Relaxed structures from a DFT study of the aqueous cleavage of the Si-H bond of SiH(SiH3)2-H (a cluster model of silicon) by HF2⁻; 2 further explicit waters

They can include metastable forms and fragments. Learned potentials proposed many of the starting structures.

The reactants' complex (2 F, 13 H, 2 O and 3 Si atoms, charge -1, singlet), relaxed in B3LYP-D4 in a continuum of water:
20
pbc="F F F"
Si 0.335 2.112 1.415
Si 1.603 0.768 -0.033
Si 2.116 -1.283 0.985
H 2.871 1.477 -0.365
F -1.257 -0.49 -3.171
F -0.886 -2.197 -1.696
O -2.012 -1.151 0.48
O -2.332 1.12 -1.194
H -0.855 1.375 1.91
H -0.12 3.356 0.74
H 1.167 2.493 2.588
H 0.866 0.532 -1.301
H 2.827 -2.192 0.047
H 2.984 -1.058 2.171
H 0.87 -1.955 1.441
H -1.063 -1.336 -2.464
H -1.349 -1.065 1.181
H -1.544 -1.605 -0.263
H -1.957 0.665 -1.976
H -2.262 0.435 -0.494

The products' complex (2 F, 13 H, 2 O and 3 Si atoms, charge -1, singlet), relaxed in B3LYP-D4 in a continuum of water:
20
pbc="F F F"
Si -1.145 -0.779 1.255
Si 0.934 -0.929 0.171
Si 2.219 1.012 -0.141
H 0.687 1.663 2.951
F 1.827 -1.528 1.543
F -0.048 -0.292 -1.387
O -1.462 1.983 -1.675
O -1.742 -1.983 -2.618
H -1.659 0.62 1.213
H -1.119 -1.193 2.687
H -2.167 -1.625 0.572
H 1.227 -2.131 -0.651
H 2.814 1.05 -1.509
H 1.374 2.232 -0.009
H 3.342 1.152 0.829
H -1.768 2.199 -0.782
H 1.067 1.046 3.185
H -0.935 1.161 -1.557
H -2.329 -2.288 -1.911
H -1.119 -1.369 -2.166

An intermediate (2 F, 13 H, 2 O and 3 Si atoms, charge -1, singlet), relaxed in B3LYP-D4 in a continuum of water:
20
pbc="F F F"
Si 1.61 -1.137 -1.116
Si 1.893 0.523 0.514
Si 0.419 0.568 2.334
H 2.85 -0.425 1.313
F 0.743 1.743 -0.49
F -2.054 0.821 -3.386
O -2.065 -1.267 0.295
O -1.705 1.115 -1.016
H 2.91 -1.42 -1.798
H 1.205 -2.416 -0.461
H 0.617 -0.872 -2.196
H 2.926 1.585 0.345
H -0.884 1.267 2.143
H 0.102 -0.828 2.758
H 1.073 1.214 3.513
H -1.894 0.936 -2.383
H -2.657 -1.87 -0.182
H -2.472 -1.165 1.169
H -1.86 0.263 -0.54
H -0.757 1.364 -0.818
